Relaxed surfaces of Y4Pd3Al16 (P4/mmm)

Miller indices refer to the conventional cell with roughly a = 6.2 Å, c = 11.1 Å. A slab's termination, or an adsorbate's site, needn't be the most stable one. Unless it was free, the lattice is the bulk crystal's, which may come from another functional.

A (001) slab (16 Al, 3 Pd and 4 Y atoms), relaxed in r2SCAN with the first 6 atoms held:
23
Lattice="6.1526 0 0 0 6.1526 0 0 0 24.3562" pbc="T T F"
Pd 3.076 0 11.125
Pd 0 3.076 11.125
Al 1.569 1.569 12.497
Al 4.584 1.569 12.497
Al 1.569 4.584 12.497
Al 4.584 4.584 12.497
Y 3.076 0 7.647
Y 0 3.076 7.647
Al 0 0 7.968
Al 3.076 3.076 8.006
Al 1.527 1.527 9.762
Al 4.625 1.527 9.762
Al 1.527 4.625 9.762
Al 4.625 4.625 9.762
Al 0 0 14.092
Al 3.076 3.076 14.517
Y 3.076 0 14.678
Y 0 3.076 14.678
Pd 0 0 16.455
Al 1.72 1.72 16.885
Al 4.433 1.72 16.885
Al 1.72 4.433 16.885
Al 4.433 4.433 16.885

A (101) slab (64 Al, 12 Pd and 16 Y atoms), relaxed in r2SCAN:
92
Lattice="12.3053 0 0 0 12.7459 0 0 0 26.0767" pbc="T T F"
Pd 0 0.134 8.134
Pd 0 5.973 8.077
Al 1.973 4.485 8.271
Al 10.333 4.485 8.271
Al 0 2.604 8.461
Al 4.796 4.185 8.517
Al 7.509 4.185 8.517
Y 3.018 1.736 8.609
Y 9.287 1.736 8.609
Al 6.153 1.813 8.748
Al 1.986 11.625 8.843
Al 10.319 11.625 8.843
Al 4.718 11.915 8.92
Al 7.587 11.915 8.92
Y 0 9.249 9.092
Al 3.12 9.227 9.286
Al 9.185 9.227 9.286
Y 6.153 9.325 9.498
Al 1.704 6.791 9.644
Al 10.601 6.791 9.644
Al 4.738 6.763 9.735
Al 7.567 6.763 9.735
Pd 3.256 4.884 10.491
Pd 9.049 4.884 10.491
Y 0 0.406 10.939
Al 1.545 3.038 10.902
Al 10.761 3.038 10.902
Al 4.685 2.879 11.053
Al 7.62 2.879 11.053
Al 3.07 0.432 11.335
Al 9.235 0.432 11.335
Al 1.652 10.576 11.396
Al 10.654 10.576 11.396
Al 4.295 10.663 11.37
Al 8.01 10.663 11.37
Y 6.153 0.264 11.524
Al 0 7.561 11.721
Al 6.153 7.557 12.041
Y 3.093 7.941 12.136
Y 9.212 7.941 12.136
Al 1.626 5.346 12.364
Al 10.679 5.346 12.364
Al 4.662 5.324 12.548
Al 7.643 5.324 12.548
Pd 0 3.466 12.915
Pd 6.153 9.89 12.961
Pd 0 9.662 13.116
Pd 6.153 3.34 13.162
Al 1.491 1.482 13.529
Al 10.815 1.482 13.529
Al 4.526 1.46 13.713
Al 7.779 1.46 13.713
Y 3.06 11.611 13.94
Y 9.246 11.611 13.94
Al 0 11.995 14.036
Al 6.153 11.991 14.355
Y 0 6.542 14.553
Al 3.082 6.374 14.741
Al 9.223 6.374 14.741
Al 1.858 8.889 14.707
Al 10.448 8.889 14.707
Al 4.501 8.975 14.681
Al 7.804 8.975 14.681
Al 1.468 3.927 15.023
Al 10.838 3.927 15.023
Y 6.153 6.4 15.137
Al 4.608 3.768 15.174
Al 7.697 3.768 15.174
Pd 2.897 1.922 15.585
Pd 9.409 1.922 15.585
Al 1.414 0.042 16.342
Al 10.891 0.042 16.342
Al 4.448 0.015 16.433
Al 7.857 0.015 16.433
Y 0 10.226 16.578
Al 3.033 10.324 16.79
Al 9.273 10.324 16.79
Y 6.153 10.302 16.984
Al 1.435 7.636 17.157
Al 10.871 7.636 17.157
Al 4.167 7.927 17.233
Al 8.139 7.927 17.233
Al 0 4.993 17.329
Y 3.134 5.07 17.468
Y 9.171 5.07 17.468
Al 1.356 2.621 17.56
Al 10.949 2.621 17.56
Al 6.153 4.202 17.616
Al 4.18 2.321 17.805
Al 8.125 2.321 17.805
Pd 6.153 6.672 17.943
Pd 6.153 0.833 18

A (110) slab (48 Al, 9 Pd and 12 Y atoms), relaxed in r2SCAN with the first 23 atoms held:
69
Lattice="8.7012 0 0 0 11.1626 0 0 0 26.4942" pbc="T T F"
Al 4.351 0 12.001
Y 2.175 2.106 12.318
Y 6.526 2.106 12.318
Al 4.351 4.21 12.275
Pd 2.175 5.581 12.318
Pd 6.526 5.581 12.318
Al 4.351 6.953 12.275
Y 2.175 9.056 12.318
Y 6.526 9.056 12.318
Al 0 4.21 12.361
Al 0 6.953 12.361
Al 0 0 12.636
Al 1.858 0 14.494
Pd 4.351 0 14.494
Al 6.844 0 14.494
Al 0 2.199 14.494
Al 4.351 2.534 14.494
Al 2.132 4.21 14.494
Al 6.569 4.21 14.494
Al 2.132 6.953 14.494
Al 6.569 6.953 14.494
Al 4.351 8.629 14.494
Al 0 8.964 14.494
Al 0 0 7.64
Y 2.134 2.131 7.946
Y 6.567 2.131 7.946
Y 2.134 9.032 7.946
Y 6.567 9.032 7.946
Al 0 4.257 7.984
Al 0 6.905 7.984
Al 4.351 0 8.125
Al 4.351 4.214 8.091
Pd 2.194 5.581 8.118
Pd 6.508 5.581 8.118
Al 4.351 6.949 8.091
Al 2.492 0 10.083
Al 6.209 0 10.083
Al 4.351 2.154 10.089
Al 0 2.495 10.132
Al 2.2 4.197 10.147
Al 6.502 4.197 10.147
Al 2.2 6.966 10.147
Al 6.502 6.966 10.147
Al 0 8.667 10.132
Al 4.351 9.008 10.089
Pd 0 0 10.205
Al 0 0 16.296
Pd 2.173 5.581 16.622
Pd 6.528 5.581 16.622
Y 2.144 2.088 16.697
Y 6.557 2.088 16.697
Al 0 4.208 16.722
Al 0 6.955 16.722
Y 2.144 9.075 16.697
Y 6.557 9.075 16.697
Al 4.351 4.199 16.757
Al 4.351 6.963 16.757
Al 4.351 0 17.088
Pd 0 0 18.645
Al 4.351 2.257 18.84
Al 4.351 8.906 18.84
Al 2.194 4.232 18.899
Al 6.507 4.232 18.899
Al 2.194 6.931 18.899
Al 6.507 6.931 18.899
Al 0 2.502 18.953
Al 0 8.66 18.953
Al 2.459 0 19.06
Al 6.242 0 19.06

A (203) slab (80 Al, 15 Pd and 20 Y atoms), relaxed in r2SCAN with the first 36 atoms held:
115
Lattice="6.1526 0 0 0 28.9673 0 0 0 26.3982" pbc="T T F"
Pd 0 21.126 11.635
Al 0 2.73 12.392
Al 1.569 0.439 12.533
Al 4.584 0.439 12.533
Al 1.569 14.961 12.486
Al 4.584 14.961 12.486
Al 1.763 5.806 12.648
Al 4.39 5.806 12.648
Al 3.076 17.471 12.605
Y 3.076 3.059 12.664
Y 0 17.543 12.664
Pd 3.076 12.904 12.821
Pd 0 27.388 12.821
Y 0 8.266 12.978
Al 3.076 8.338 13.037
Al 1.763 20.003 12.994
Al 4.39 20.003 12.994
Y 3.076 22.75 12.978
Al 1.569 25.37 13.109
Al 4.584 25.37 13.109
Al 1.569 10.848 13.156
Al 4.584 10.848 13.156
Al 0 23.079 13.25
Pd 0 4.683 14.006
Al 0 15.253 14.763
Al 1.569 12.962 14.904
Al 4.584 12.962 14.904
Al 1.569 27.485 14.857
Al 4.584 27.485 14.857
Al 3.076 1.027 14.976
Y 0 1.099 15.035
Y 3.076 15.583 15.035
Al 1.763 18.329 15.019
Al 4.39 18.329 15.019
Pd 0 10.944 15.192
Pd 3.076 25.428 15.192
Al 0 6.462 7.665
Al 1.781 9.806 7.659
Al 4.372 9.806 7.659
Al 1.469 18.659 7.731
Al 4.684 18.659 7.731
Al 1.671 4.242 7.836
Al 4.482 4.242 7.836
Al 3.076 21.436 7.835
Y 3.076 6.951 7.887
Y 0 21.315 7.99
Al 1.662 23.937 8.035
Al 4.49 23.937 8.035
Al 3.076 12.314 8.181
Pd 3.076 16.794 8.244
Y 3.076 26.669 8.244
Al 1.526 0.287 8.261
Al 4.627 0.287 8.261
Pd 0 2.327 8.259
Y 0 12.162 8.294
Al 1.542 14.758 8.256
Al 4.61 14.758 8.256
Al 0 26.829 8.288
Pd 0 8.615 9.074
Al 1.61 2.374 10.097
Al 4.543 2.374 10.097
Al 1.51 16.83 10.118
Al 4.643 16.83 10.118
Al 0 19.139 10.073
Al 3.076 4.954 10.239
Al 1.773 22.286 10.229
Al 4.38 22.286 10.229
Y 3.076 19.509 10.305
Y 0 4.959 10.384
Pd 3.076 0.33 10.489
Al 1.718 7.487 10.547
Al 4.435 7.487 10.547
Pd 0 14.816 10.508
Y 3.076 10.2 10.572
Y 0 24.687 10.625
Al 1.597 12.847 10.708
Al 4.556 12.847 10.708
Al 3.076 24.789 10.654
Al 1.498 27.316 10.721
Al 4.654 27.316 10.721
Al 0 10.488 10.824
Y 3.076 6.328 15.299
Y 0 20.81 15.253
Al 1.768 3.564 15.395
Al 4.385 3.564 15.395
Al 3.076 20.849 15.393
Al 1.522 8.967 15.526
Al 4.631 8.967 15.526
Al 1.602 23.396 15.537
Al 4.551 23.396 15.537
Al 0 6.668 15.569
Pd 0 17.192 16.442
Al 0 27.612 17.246
Y 0 13.643 17.333
Pd 3.076 9.015 17.408
Al 1.555 11.052 17.388
Al 4.598 11.052 17.388
Al 3.076 13.495 17.439
Pd 0 23.408 17.387
Al 1.591 25.408 17.39
Al 4.562 25.408 17.39
Y 3.076 28.107 17.437
Al 1.789 2.027 17.577
Al 4.364 2.027 17.577
Y 0 4.514 17.682
Y 3.076 18.833 17.711
Al 3.076 4.511 17.777
Al 1.669 21.517 17.81
Al 4.483 21.517 17.81
Al 1.482 7.14 17.911
Al 4.67 7.14 17.911
Al 1.772 16.015 17.919
Al 4.38 16.015 17.919
Al 0 19.285 17.951
Pd 0 0.726 18.384
